Relaxed structures: IrZn on amorphous Al2O3

The learned potential PET-MAD made the oxide and the electrode by melting and quenching. DFT then relaxed the atoms toward forces of 0.1 eV/Å.

A periodic stack of oxide and electrode (Al58Ir42O87Zn41), relaxed in r2SCAN:
228
Lattice="10.5 0 0 0 10.5 0 0 0 28.4403" pbc="T T T"
O 8.955 2.457 0.137
O 0.965 6.713 0.17
Al 1.722 3.067 0.323
O 8.96 8.399 0.338
O 6.529 6.799 0.361
Al 8.495 10.21 0.409
O 9.187 5.881 0.459
O 4.404 10.264 0.547
O 3.436 2.594 0.647
Al 4.778 1.401 0.824
O 0.333 4.028 0.999
Al 5.261 5.784 1.047
O 1.875 9.454 0.961
O 1.033 1.511 1.318
O 3.64 6.371 1.34
Al 7.592 7.817 1.291
O 7.063 9.435 1.495
Al 0.139 5.693 1.564
Al 9.287 2.348 1.875
O 8.67 0.668 1.963
O 5.893 1.419 2.213
O 7.963 3.476 2.513
O 5.989 5.133 2.481
Al 2.199 9.556 2.66
Al 7.064 0.114 2.802
O 1.326 6.275 2.786
Al 3.009 6.565 2.941
O 7.62 7.094 2.917
Al 1.134 1.33 3.088
Al 7.875 5.214 3.059
O 9.618 5.542 3.193
O 2.852 0.59 3.311
O 10.351 2.54 3.32
Al 6.606 2.615 3.277
O 0.595 10.076 3.377
O 2.96 8.222 3.603
O 3.573 5.261 3.983
O 6.296 9.458 4.094
O 7.377 1.329 4.238
Al 5.41 5.084 4.152
O 5.336 3.301 4.303
Al 0.337 6.211 4.263
Al 6.879 7.793 4.353
O 7.304 4.903 4.755
O 5.494 6.76 4.8
Al 0.206 3.124 4.945
O 1.576 2.024 4.981
Al 0.283 9.524 5.014
Al 2.807 0.809 5.091
O 0.661 7.753 5.089
O 0.993 4.777 5.196
Al 2.652 8.276 5.445
Al 2.767 4.989 5.556
Al 5.546 10.101 5.612
O 4.461 1.052 5.688
O 1.93 9.881 5.717
O 9.385 10.281 5.736
O 9.205 2.856 5.836
O 7.873 7.855 5.804
Al 8.058 1.336 5.89
Al 5.09 2.717 5.957
O 4.369 8.839 6.055
Al 7.921 4.07 6.222
O 3.072 6.663 6.154
O 3.796 3.859 6.422
Al 4.814 7.154 6.436
O 6.767 2.733 6.553
O 6.973 10.457 6.583
Al 8.334 9.319 6.838
O 8.443 5.239 7.4
Al 7.715 6.835 7.369
O 6.003 6.764 7.556
O 8.623 8.163 8.144
Zn 3.156 3.955 8.408
Zn 1.276 6.221 8.695
Zn 9.402 0.71 8.776
Zn 1.231 1.729 9.286
Zn 9.275 4.736 9.397
Zn 2.959 10.342 9.436
Zn 7.092 2.226 9.805
Zn 9.854 8.5 9.767
Ir 3.531 5.988 9.891
Ir 1.215 4.104 10.034
Zn 5.391 4.136 9.958
Zn 4.527 8.358 9.955
Ir 3.631 2.174 10.069
Ir 2.008 8.132 10.144
Ir 5.398 0.3 10.611
Ir 9.593 2.457 10.613
Zn 6.851 8.619 10.622
Ir 8.22 0.116 10.913
Ir 0.484 10.447 11.013
Ir 0.257 6.29 11.068
Ir 5.782 6.375 11.177
Zn 8.332 6.719 11.183
Ir 7.563 4.306 11.356
Zn 3.141 4.296 11.729
Zn 1.762 2.117 11.921
Zn 3.246 9.945 11.904
Zn 3.378 6.887 12.235
Zn 7.249 2.027 12.344
Zn 4.629 1.975 12.383
Ir 10.053 4.186 12.552
Ir 1.198 8.195 12.621
Zn 9.16 9.202 12.746
Zn 6.479 10.276 12.829
Ir 9.782 1.332 12.975
Zn 5.513 4.428 13.007
Zn 5.544 8.041 13.08
Ir 9.749 6.72 13.408
Ir 1.426 0.053 13.625
Ir 1.647 5.451 13.564
Ir 7.258 6.248 13.568
Ir 7.937 3.746 14.047
Ir 3.361 3.348 14.109
Ir 3.399 8.587 14.179
Ir 0.884 2.797 14.325
Zn 3.688 0.726 14.495
Ir 7.92 1.027 14.652
Ir 5.768 2.456 14.765
Zn 4.1 5.892 14.774
Ir 10.252 8.627 14.975
Ir 5.789 10.14 15.221
Ir 10.069 4.891 15.279
Zn 1.772 7.092 15.506
Ir 6.035 7.639 15.565
Ir 10.373 0.58 15.703
Ir 6.424 4.999 15.746
Ir 8.435 6.854 15.891
Zn 1.986 9.679 16.013
Zn 9.152 2.738 16.131
Zn 1.949 4.524 16.164
Zn 8.134 9.419 16.154
Ir 2.165 1.749 16.334
Ir 4.239 3.52 16.7
Zn 4.115 8.713 16.669
Ir 6.721 1.503 16.968
Zn 4.346 0.844 17.28
Ir 0.188 6.416 17.387
Zn 4.196 5.927 17.493
Ir 8.533 4.879 17.558
Ir 10.461 9.169 17.582
Ir 6.286 9.44 17.905
Ir 2.253 7.899 18.014
Ir 0.162 1.451 18.118
Ir 6.613 6.592 18.123
Zn 6.205 3.942 18.171
Zn 2.399 3.028 18.435
Ir 8.447 2.535 18.509
Zn 2.084 10.35 18.537
Zn 0.133 4.042 18.58
Zn 8.568 10.393 18.713
Zn 8.915 7.471 18.916
Zn 2.071 5.595 18.989
Zn 4.592 7.95 19.046
Zn 6.373 1.12 19.436
Al 6.626 5.833 20.545
O 2.264 6.046 20.922
O 9.739 7.445 20.971
O 6.233 1.857 21.207
O 5.185 4.792 21.299
O 7.646 4.594 21.582
Al 0.803 6.849 21.588
O 6.874 7.361 21.565
Al 3.659 5.5 21.851
Al 8.498 8.157 22.016
O 8.043 9.827 22.05
Al 6.154 3.435 22.227
Al 6.904 0.584 22.28
Al 9.126 4.626 22.453
O 0.213 5.333 22.452
O 4.151 7.107 22.61
Al 5.646 8.157 22.615
O 5.392 9.973 22.74
O 1.381 7.81 22.973
O 2.912 4.552 23.2
O 7.278 1.921 23.434
O 4.662 2.314 23.378
O 9.087 7.587 23.669
Al 4.499 0.542 23.862
O 9.36 3.728 23.852
O 6.102 4.321 23.923
Al 1.216 4.813 23.894
Al 2.866 7.213 23.956
O 6.44 7.594 24.078
Al 3.185 2.946 24.317
O 2.84 0.905 24.369
Al 0.201 7.694 24.526
Al 8.493 2.457 24.61
Al 5.884 5.941 24.598
O 1.483 3.286 24.745
O 1.432 6.325 24.834
Al 5.799 2.636 24.907
O 3.257 8.741 24.864
O 4.259 6.413 25.139
Al 7.994 7.718 25.146
O 0.489 9.451 25.075
O 5.579 0.758 25.244
Al 2.145 10.072 25.297
O 9.768 1.479 25.391
O 8.065 9.519 25.549
O 4.248 3.203 25.774
O 7.3 2.677 25.875
O 7.1 6.244 25.913
Al 0.401 2.78 26.048
Al 9.641 10.28 25.964
O 9.63 7.425 26.132
Al 4.326 7.9 26.069
Al 6.55 10.216 26.311
O 10.091 4.171 26.603
O 5.62 8.818 26.616
O 2.292 10.204 27.039
O 1.278 2.043 27.359
Al 6.737 5.619 27.47
O 3.329 7.668 27.514
O 7.408 0.525 27.638
Al 4.178 3.517 27.578
Al 7.336 2.412 27.666
O 10.018 10.38 27.708
O 2.566 4.495 27.834
O 7.563 4.223 27.908
O 5.072 5.065 27.883
Al 9.91 7.21 27.862
O 5.59 2.382 28.017
Al 9.337 4.18 28.141
Al 2.601 6.204 28.216
Al 3.228 9.31 28.249
Al 1.107 0.436 28.275

A periodic stack of oxide and electrode (Al58Ir42O87Zn41), relaxed in r2SCAN:
228
Lattice="10.5 0 0 0 10.5 0 0 0 28.2167" pbc="T T T"
O 2.093 1.634 0.124
O 6.923 2.511 0.279
O 6.648 7.549 0.511
Al 2.016 7.877 0.716
O 1.972 9.67 0.662
Al 8.077 1.24 0.787
O 3.958 8.062 0.918
Al 0.132 9.837 0.92
O 0.24 3.137 1.151
O 4.947 3.608 1.248
Al 6.788 4.168 1.152
Al 1.368 4.627 1.252
O 2.183 6.298 1.509
Al 2.217 0.678 1.57
O 0.319 8.157 1.615
O 10.342 5.327 2.026
O 0.629 0.417 2.345
O 6.489 5.572 2.349
Al 7.017 7.261 2.256
O 8.478 0.712 2.373
O 7.972 3.724 2.373
Al 9.692 3.735 2.39
O 3.476 1.389 2.537
Al 3.88 3.122 2.614
Al 4.341 8.35 2.621
O 2.497 4.191 2.699
Al 10.344 6.915 2.738
O 6.065 8.568 2.994
O 8.604 7.29 3.065
Al 2.61 5.904 3.188
Al 9.838 0.988 3.422
O 4.037 6.846 3.523
O 3.615 9.592 3.64
O 9.964 2.736 3.821
Al 7.281 4.726 3.831
O 1.178 6.595 3.967
Al 4.094 0.927 4.219
O 4.35 2.776 4.31
O 8.933 5.192 4.603
Al 6.209 9.298 4.668
O 5.849 0.539 4.758
O 6.656 6.186 4.834
O 7.358 3.277 4.906
Al 8.333 6.932 4.896
O 9.861 0.245 5.032
Al 4.942 6.569 5.113
Al 9.158 3.527 5.237
O 7.706 8.68 5.262
Al 3.327 9.172 5.404
O 4.942 8.34 5.537
O 4.002 5.222 5.579
O 9.885 7.628 5.556
O 3.206 0.418 5.717
Al 0.989 6.859 5.73
Al 6.576 1.945 5.795
Al 9.267 9.263 5.812
Al 4.044 3.535 5.964
O 2.176 8.107 6.118
O 10.179 2.931 6.515
O 8.007 1.481 6.705
O 2.569 2.912 6.736
O 0.905 5.437 6.689
Al 9.845 1.122 6.772
O 5.319 2.64 6.795
Al 2.709 1.141 7.381
Al 1.089 3.783 7.387
O 9.412 9.89 7.402
O 0.943 0.846 7.577
Zn 2.97 8.256 8.089
Zn 7.656 1.634 8.627
Zn 0.024 5.93 8.571
Zn 5.528 8.936 8.606
Zn 0.561 9.512 8.625
Zn 5.049 2.183 8.908
Zn 8.063 6.412 8.902
Zn 8.264 9.293 9.012
Ir 3.724 0.057 9.398
Zn 3.496 4.715 9.534
Zn 8.948 3.79 9.735
Ir 4.377 7.029 9.719
Zn 0.793 1.441 9.765
Ir 0.98 3.964 9.827
Ir 9.901 7.767 10.129
Ir 6.487 0.096 10.206
Ir 6.324 5.159 10.171
Ir 2.127 8.624 10.383
Ir 3.052 2.422 10.537
Ir 6.76 7.764 10.625
Ir 8.956 1.194 10.729
Ir 6.812 2.686 10.85
Zn 1.443 6.23 10.774
Ir 0.147 9.908 11.389
Ir 8.819 5.778 11.475
Ir 4.495 8.962 11.613
Zn 4.76 3.704 11.817
Ir 2.39 0.272 11.899
Ir 4.936 1.076 12.036
Ir 8.208 9.437 11.96
Ir 4.941 6.315 12.118
Zn 1.087 2.713 12.217
Ir 9.109 3.266 12.348
Zn 2.831 4.9 12.584
Ir 2.466 7.448 12.799
Ir 10.164 7.652 12.785
Ir 6.867 4.66 12.878
Zn 7.475 1.448 13.009
Ir 0.42 5.16 13.01
Ir 7.494 7.245 13.335
Zn 10.035 0.922 13.4
Ir 3.163 2.404 13.617
Ir 6.379 9.731 13.684
Ir 3.783 10.128 13.905
Ir 1.128 9.418 14.118
Ir 4.749 7.744 14.173
Zn 4.747 4.297 14.371
Zn 8.873 5.112 14.46
Ir 5.481 1.634 14.562
Ir 9.035 9.175 14.556
Zn 10.428 3.037 14.716
Zn 1.052 6.826 14.941
Zn 7.255 3.331 14.994
Ir 2.097 4.445 15.028
Zn 6.368 5.952 15.261
Zn 2.181 0.836 15.524
Zn 7.578 0.592 15.681
Zn 8.784 7.059 15.849
Zn 6.462 8.557 15.929
Ir 10.193 0.674 15.953
Ir 3.758 6.115 15.997
Ir 3.056 8.764 16.095
Ir 3.714 2.763 16.286
Zn 4.694 0.215 16.494
Ir 0.427 8.711 16.615
Ir 0.04 4.956 16.864
Zn 1.114 2.557 17.001
Ir 7.942 4.637 17.142
Zn 8.908 2.332 17.236
Ir 6.263 2.418 17.172
Ir 8.446 9.256 17.336
Zn 5.248 4.722 17.533
Zn 1.79 6.838 17.509
Zn 2.508 4.486 17.66
Ir 6.841 6.799 17.7
Zn 4.61 7.808 17.849
Zn 9.559 7.019 18.186
Zn 2.536 10.044 18.216
Zn 10.405 0.003 18.375
Zn 7.135 0.555 18.436
Zn 4.132 1.69 18.525
Zn 9.617 4.343 19.112
Zn 7.042 8.588 19.289
Al 3.097 0.564 20.782
O 4.456 1.896 20.945
O 9.849 3.458 21.125
O 7.383 1.02 21.162
O 7.5 8.6 21.189
O 2.018 9.809 21.317
O 2.071 2.104 21.456
O 4.473 4.517 21.516
O 9.813 0.747 21.555
Al 8.737 2.164 21.615
Al 8.438 10 21.735
O 4.636 10.084 21.715
Al 5.709 1.006 21.789
Al 3.526 3.131 21.87
Al 0.857 3.236 22.071
Al 0.568 10.12 22.106
O 5.32 7.27 22.232
Al 7.135 7.27 22.227
O 9.842 8.885 22.439
O 2.027 4.477 22.513
O 7.1 5.443 22.503
Al 5.282 5.53 22.541
Al 4.453 8.721 22.767
O 8.211 2.723 23.266
O 5.934 1.59 23.425
O 8.026 10.254 23.459
Al 7.993 4.45 23.699
O 0.901 0.041 23.85
O 0.423 2.84 23.82
O 3.747 2.984 23.751
O 7.771 7.589 23.825
Al 3.028 4.577 23.949
O 3.056 8.646 23.919
Al 9.064 8.828 24.078
O 4.592 5.462 24.234
Al 7.555 1.243 24.306
O 5.429 9.049 24.257
O 9.429 5.029 24.561
Al 1.561 9.145 24.696
Al 0.249 1.375 24.775
Al 4.922 2.098 24.823
Al 0.353 4.14 25.036
O 0.082 8.24 25.017
Al 6.722 8.249 25.109
O 7.111 4.522 25.27
O 1.916 5.007 25.276
Al 4.022 9.512 25.296
O 3.873 0.794 25.371
O 9.142 0.994 25.403
O 6.44 1.25 25.751
Al 5.45 5.174 25.827
O 8.124 9.066 25.785
O 1.261 1.723 26.143
O 6.352 6.878 26.231
O 2.399 9.599 26.191
O 4.901 3.468 26.323
Al 8.623 4.729 26.326
O 10.029 3.65 26.587
Al 10.42 7.699 26.701
O 5.136 9.103 26.739
Al 2.724 0.837 26.827
Al 8.865 10.377 26.831
Al 2.445 5.623 26.912
O 9.16 6.474 26.873
O 4.168 6.128 26.991
Al 5.912 0.199 27.075
O 1.501 7.123 27.309
Al 7.569 6.705 27.53
O 9.994 9.161 27.58
Al 0.556 2.48 27.723
Al 5.007 7.601 27.747
O 4.552 1.056 27.817
Al 5.189 2.68 27.923
O 1.897 4.296 27.85
O 7.432 4.98 27.868
O 7.413 10.458 27.946
O 9.706 1.057 28.119

A periodic stack of oxide and electrode (Al58Ir42O87Zn41), relaxed in r2SCAN:
228
Lattice="10.5 0 0 0 10.5 0 0 0 28.4671" pbc="T T T"
O 9.079 8.686 0.024
O 6.685 0.511 0.332
O 1.291 1.172 0.262
O 6.424 7.77 0.345
Al 7.316 9.29 0.268
Al 7.123 6.194 0.383
O 8.955 2.384 0.456
Al 10.08 7.368 0.573
Al 10.469 1.9 1.15
Al 2.827 1.672 1.182
O 5.615 5.296 1.223
Al 4.055 6.289 1.168
O 8.682 6.464 1.403
Al 2.546 8.979 1.404
O 1.079 7.875 1.616
Al 7.744 1.251 1.671
O 3.789 2.958 1.963
O 3.81 7.872 2.148
O 2.897 0.1 2.159
O 6.703 2.545 2.221
Al 5.439 3.684 2.22
O 2.785 5.434 2.202
O 7.633 9.886 2.177
O 1.285 2.475 2.407
O 9.553 1.161 2.511
Al 1.674 6.658 2.844
Al 8.898 6.195 3.076
O 0.147 5.884 3.214
Al 2.951 3.812 3.302
Al 0.299 1.567 3.658
O 4.71 4.377 3.741
Al 7.487 9.14 3.726
Al 2.933 0.433 3.894
O 8.55 4.646 3.866
O 8.669 7.689 4.02
Al 4.21 7.971 3.96
O 6.069 8.103 4.101
O 2.326 7.526 4.245
O 1.223 0.233 4.436
O 3.291 2.069 4.426
Al 10.478 4.595 4.428
O 1.826 4.527 4.633
O 3.957 9.689 4.589
O 10.417 2.831 4.777
O 7.56 10.359 5.12
Al 4.979 4.988 5.339
O 4.471 6.713 5.343
O 6.035 2.575 5.523
Al 8.069 4.512 5.594
Al 9.238 7.344 5.705
Al 4.357 2.306 5.834
O 6.622 5.511 5.814
O 9.599 5.578 5.85
Al 6.138 7.334 5.785
O 0.186 8.293 5.927
Al 1.863 7.568 5.957
Al 7.317 1.555 6.065
Al 0.811 9.992 6.067
O 8.487 2.933 6.388
O 3.888 3.982 6.358
Al 2.186 4.501 6.397
Al 4.039 9.76 6.395
Al 10.233 2.428 6.518
O 7.772 7.911 6.491
O 2.376 9.171 6.614
O 10.368 0.737 6.737
O 5.487 8.813 6.73
Al 7.133 9.561 6.741
O 4.139 0.922 6.906
O 2.008 6.161 6.967
O 1.053 3.401 7.191
O 7.054 0.593 7.502
Zn 5.037 0.805 8.749
Zn 2.07 6.381 8.971
Zn 1.278 3.216 9.157
Zn 6.33 3.253 9.389
Zn 10.098 8.523 9.535
Zn 4.818 5.261 9.971
Zn 8.104 9.82 9.963
Zn 10.435 0.51 10.173
Ir 7.355 5.358 10.234
Zn 1.992 9.106 10.172
Zn 9.93 5.005 10.42
Ir 6.363 1.1 10.745
Zn 8.434 2.938 10.661
Zn 5.967 7.49 10.669
Ir 2.5 4.633 10.806
Zn 4.365 2.84 10.902
Ir 4.357 9.881 10.921
Zn 2.411 1.078 10.957
Ir 3.437 7.147 11.035
Ir 0.822 6.945 11.108
Ir 8.526 7.444 11.227
Ir 0.37 2.696 11.349
Ir 8.66 0.825 12.091
Ir 6.811 9.394 12.131
Ir 10.395 9.212 12.228
Ir 6.453 3.237 12.425
Zn 8.046 5.215 12.596
Zn 2.591 3.113 12.849
Zn 0.721 4.826 12.82
Zn 4.558 5.419 12.761
Ir 2.469 9.629 12.789
Zn 4.918 0.83 12.934
Ir 4.687 8.176 13.035
Ir 0.625 0.914 13.202
Zn 9.238 2.855 13.428
Ir 9.958 6.926 13.374
Zn 2.366 7.033 13.525
Zn 7.476 7.412 13.856
Zn 7.115 1.544 14.201
Zn 4.76 2.894 14.416
Ir 2.881 1.215 14.467
Zn 9.079 10.17 14.479
Ir 6.375 4.78 14.612
Ir 6.212 9.605 14.662
Ir 0.93 3.251 14.887
Ir 9.011 4.817 14.912
Ir 3.214 4.851 14.916
Ir 0.849 8.793 14.863
Ir 3.641 9.28 15.186
Ir 0.903 5.896 15.321
Ir 5.379 7.026 15.364
Ir 0.732 0.836 15.861
Zn 9.42 7.287 15.897
Ir 4.981 0.932 16.124
Ir 9.239 2.551 16.352
Ir 6.692 2.966 16.41
Zn 3.096 7.029 16.427
Ir 7.602 0.441 16.535
Ir 7.298 8.334 16.548
Ir 2.748 2.455 16.727
Zn 4.834 4.915 16.844
Zn 7.359 5.736 16.812
Ir 9.826 9.502 17.084
Ir 2.071 9.372 17.216
Zn 1.962 4.71 17.418
Ir 9.736 5.051 17.408
Ir 4.74 9.065 17.597
Ir 0.972 7.081 17.842
Ir 4.843 2.82 18.243
Ir 0.909 0.962 18.366
Zn 3.458 0.584 18.553
Zn 7.673 3.761 18.63
Zn 8.941 7.181 18.584
Zn 6.03 0.629 18.687
Zn 8.844 1.141 18.689
Zn 6.135 7.339 18.774
Ir 7.848 9.425 18.904
Ir 10.216 3.129 18.996
Zn 3.233 7.61 19.108
Zn 2.362 2.902 19.343
Zn 0.419 9.044 19.341
Zn 5.231 4.918 19.523
Zn 0.595 5.389 19.63
Al 8.889 10.282 21.072
O 3.619 7.289 21.315
O 0.609 9.093 21.282
Al 9.093 2.547 21.396
O 10.203 0.977 21.526
O 4.755 4.631 21.525
O 3.173 10.334 21.554
O 7.848 1.144 21.704
Al 1.28 0.218 21.817
O 5.304 1.831 21.784
O 2.108 2.175 21.763
O 7.68 3.867 21.796
Al 4.052 8.849 22.017
O 5.842 9.306 21.955
Al 5.983 3.504 22.097
Al 3.642 1.448 22.162
Al 3.634 5.769 22.253
Al 6.383 0.522 22.354
Al 10.249 8.089 22.425
O 8.694 8.973 22.419
O 9.98 3.682 22.516
O 9.99 6.316 22.503
Al 1.203 3.414 22.648
Al 7.108 8.2 22.635
O 1.98 5.079 22.675
Al 8.66 5.051 22.843
O 7.389 6.49 22.909
O 1.456 10.455 23.581
Al 0.853 6.08 23.676
O 0.964 7.84 23.716
O 3.762 8.549 23.744
O 3.715 1.522 23.931
O 5.89 3.407 23.878
O 4.22 5.917 23.939
O 6.297 0.518 24.097
O 1.292 2.816 24.3
O 6.55 8.297 24.367
Al 2.14 8.918 24.522
Al 2.134 1.171 24.706
O 8.569 5.183 24.681
Al 5.252 1.901 24.806
Al 7.532 6.664 24.813
Al 4.875 7.455 24.774
Al 5.178 4.684 24.882
O 0.706 5.426 25.322
O 6.001 6.088 25.552
Al 6.161 9.819 25.579
O 4.419 3.37 25.802
O 2.533 10.149 25.765
Al 0.882 3.574 25.871
O 8.873 7.359 25.858
O 2.406 7.51 25.884
O 5.324 0.805 26.242
O 4.891 8.583 26.19
Al 9.47 5.61 26.311
O 1.855 1.916 26.399
O 0.023 9.949 26.594
O 9.815 3.745 26.652
Al 9.126 8.951 26.696
O 7.492 9.599 26.736
Al 1.836 6.127 26.911
Al 3.231 2.942 26.976
O 2.166 4.347 27.034
Al 3.423 8.345 27.073
Al 1.502 0.141 27.181
O 6.749 2.894 27.33
Al 8.331 3.459 27.624
Al 5.759 1.561 27.747
O 8.074 5.266 27.656
O 0.232 6.415 27.696
O 3.288 6.767 28.099
O 3.963 1.918 28.215
O 2.603 9.434 28.199

A periodic stack of oxide and electrode (Al58Ir42O87Zn41), relaxed in r2SCAN:
228
Lattice="10.5 0 0 0 10.5 0 0 0 27.8958" pbc="T T T"
O 7.57 3.164 0.071
O 8.563 5.753 0.101
O 7.868 0.418 0.232
Al 4.518 5.168 0.381
O 4.916 3.382 0.638
Al 7.318 6.999 0.637
O 5.534 6.529 0.711
O 2.789 5.363 0.883
O 4.198 0.694 0.978
O 3.422 8.468 0.983
Al 1.813 7.514 1.18
Al 2.548 10.132 1.232
Al 0.391 2.083 1.322
O 0.324 6.31 1.329
Al 6.523 3.201 1.513
O 6.716 8.556 1.554
O 1.238 3.514 1.778
Al 8.149 0.651 1.936
O 1.764 1.104 1.946
Al 4.993 8.038 1.851
O 1.162 9.063 1.945
O 6.59 1.522 2.293
O 9.471 1.813 2.346
O 8.007 6.639 2.34
Al 1.76 5.103 2.465
O 8.919 9.708 2.545
Al 4.999 0.757 2.563
O 6.444 4.429 2.685
Al 9.697 6.218 2.731
O 2.306 6.817 2.844
Al 7.871 8.357 2.933
O 4.859 9.569 2.97
Al 2.349 2.495 3.054
O 2.967 4.162 3.444
O 5.127 7.111 3.435
Al 0.116 9.142 3.413
O 3.927 1.704 3.592
O 0.23 5.166 3.701
Al 6.205 5.72 3.823
O 9.578 7.681 3.805
Al 9.953 1.553 4.047
O 1.039 2.309 4.274
Al 2.782 7.295 4.447
O 7.167 8.442 4.588
Al 5.405 8.948 4.565
O 10.425 10.438 4.55
O 8.371 1.311 4.79
O 1.416 8.45 4.879
Al 3.553 4.5 5.089
O 7.551 5.809 5.11
O 5.233 4.975 5.195
O 5.517 0.178 5.257
Al 4.278 1.612 5.397
O 2.38 5.825 5.42
Al 8.564 7.329 5.41
O 3.879 8.431 5.361
Al 0.632 5.21 5.456
Al 6.92 1.165 5.785
O 5.888 2.578 5.874
O 3.18 3.007 5.908
O 2.767 0.657 5.968
Al 1.527 2.17 6.016
Al 9.313 0.098 6.084
Al 6.704 4.26 6.064
O 10.151 6.496 6.146
Al 2.571 9.439 6.066
O 9.318 8.799 6.321
O 0.559 3.774 6.45
Al 0.42 8.056 6.457
O 10.43 1.417 6.622
O 8.153 3.686 6.926
O 7.833 0.424 7.069
Al 9.736 2.938 7.435
O 1.681 8.769 7.401
Zn 3.061 2.3 8.749
Zn 5.416 5.838 8.725
Zn 7.852 1.006 8.971
Zn 7.861 4.235 8.973
Zn 7.671 8.966 9.011
Zn 1.232 3.804 9.421
Zn 1.912 6.28 9.41
Zn 1.145 0.915 9.499
Zn 5.308 2.504 9.678
Ir 9.666 2.497 9.845
Ir 3.623 4.494 9.786
Zn 9.677 7.674 9.789
Zn 3.046 9.044 9.826
Ir 7.491 6.48 10.048
Ir 5.517 8.092 10.184
Ir 6.083 0.036 10.47
Zn 9.849 5.108 10.504
Ir 9.576 10.204 10.523
Ir 3.577 0.92 10.801
Ir 7.365 2.641 10.991
Zn 5.766 4.68 11.194
Ir 1.153 7.802 11.248
Ir 3.639 6.782 11.345
Zn 7.689 8.65 11.566
Ir 1.404 2.424 11.791
Ir 1.656 5.047 11.816
Ir 1.428 10.258 11.757
Zn 3.753 3.4 12.144
Zn 4.011 9.261 12.234
Ir 8.072 5.222 12.265
Ir 7.98 0.561 12.53
Ir 5.495 1.449 12.538
Zn 5.913 6.897 12.469
Ir 9.859 9.02 12.893
Ir 10.24 6.425 12.987
Ir 10.301 1.145 13.274
Ir 3.025 1.032 13.449
Zn 7.983 2.946 13.417
Ir 10.457 3.766 13.461
Zn 2.252 7.61 13.514
Ir 6.162 9.493 13.59
Ir 3.891 5.482 13.699
Ir 7.975 7.453 13.848
Zn 6.353 4.898 14.289
Zn 1.246 9.872 14.478
Ir 4.617 3.062 14.585
Zn 2.066 2.887 14.828
Zn 1.437 5.469 14.77
Ir 3.826 9.357 14.802
Ir 6.424 1.237 14.894
Ir 8.74 5.207 14.912
Zn 5.476 7.232 14.948
Zn 8.462 9.817 15.002
Ir 0.068 7.713 15.316
Zn 10.172 1.12 15.877
Zn 8.102 2.863 15.858
Ir 2.988 7.159 15.909
Ir 3.798 1.007 16.107
Ir 10.488 3.673 16.089
Ir 6.025 9.466 16.227
Ir 4.335 4.934 16.306
Ir 7.959 7.469 16.395
Ir 5.82 2.705 16.985
Ir 1.563 9.978 16.984
Ir 7.918 0.68 17.2
Zn 9.886 5.915 17.218
Ir 1.656 2.085 17.343
Ir 1.921 4.934 17.319
Zn 9.653 9.156 17.301
Ir 5.573 7.192 17.488
Zn 3.826 9.011 17.59
Zn 1.286 7.513 17.697
Ir 8.418 3.913 18.126
Zn 5.452 0.545 18.182
Zn 3.675 3.241 18.154
Zn 6.054 4.838 18.26
Zn 7.287 9.031 18.402
Zn 10.146 0.91 18.54
Zn 3.554 6.332 18.566
Zn 7.849 6.466 18.715
Zn 0.27 3.654 18.753
Zn 2.913 0.573 18.904
Zn 7.248 2.047 19.226
O 8.976 6.31 20.316
Al 8.628 4.565 20.492
O 10.241 0.696 20.683
O 2.553 0.58 20.909
O 7.493 1.917 21.269
Al 0.999 10.162 21.311
O 0.862 8.392 21.393
O 9.873 3.465 21.486
Al 9.216 1.76 21.6
Al 9.723 7.308 21.556
O 7.285 4.545 21.745
Al 3.227 1.912 21.846
O 4.688 3.023 21.766
O 0.708 6.015 21.925
O 8.705 8.681 21.96
Al 6.441 3.041 22.147
O 6.051 7.403 22.144
O 2.278 3.4 22.207
Al 0.732 4.293 22.295
Al 1.867 7.267 22.482
O 3.243 5.997 22.638
O 3.318 8.43 22.723
Al 3.856 4.342 22.773
Al 7.233 8.624 22.847
Al 7.095 6.021 22.856
O 8.905 6.214 22.931
Al 4.573 7.127 23.132
O 1.259 10.474 23.091
O 3.74 1.021 23.373
O 9.171 1.193 23.359
O 5.529 5.191 23.416
O 6.596 10.104 23.418
Al 2.936 9.939 23.498
O 6.372 2.291 23.839
Al 7.497 0.893 24.044
O 0.359 4.513 24.017
Al 0.111 0.636 24.24
Al 10.109 6.164 24.181
O 0.922 7.449 24.228
O 7.243 7.494 24.266
Al 4.702 2.03 24.494
O 4.008 3.641 24.459
O 4.697 6.979 24.965
O 0.766 2.03 25.168
Al 4.898 5.152 25.198
O 2.885 9.343 25.167
Al 0.02 3.644 25.48
Al 6.31 7.443 25.725
Al 1.275 8.528 25.662
O 0.349 10.091 25.659
O 7.812 0.626 25.776
O 9.414 5.894 25.761
O 8.849 3.262 25.897
O 4.512 1.271 26.123
O 6.476 5.427 26.092
O 5.521 9.263 26.445
Al 3.941 10.012 26.424
Al 8.024 4.713 26.647
O 3.84 4.9 26.649
Al 1.171 1.069 26.652
O 0.703 4.591 26.87
Al 7.18 9.793 26.931
O 7.533 8.022 27.006
Al 8.454 1.843 27.054
O 1.054 7.538 27.168
O 2.412 2.521 27.324
O 2.366 10.401 27.348
Al 2.307 4.293 27.399
Al 10.281 6.15 27.371
O 10.271 1.626 27.64
Al 4.059 2.027 27.712
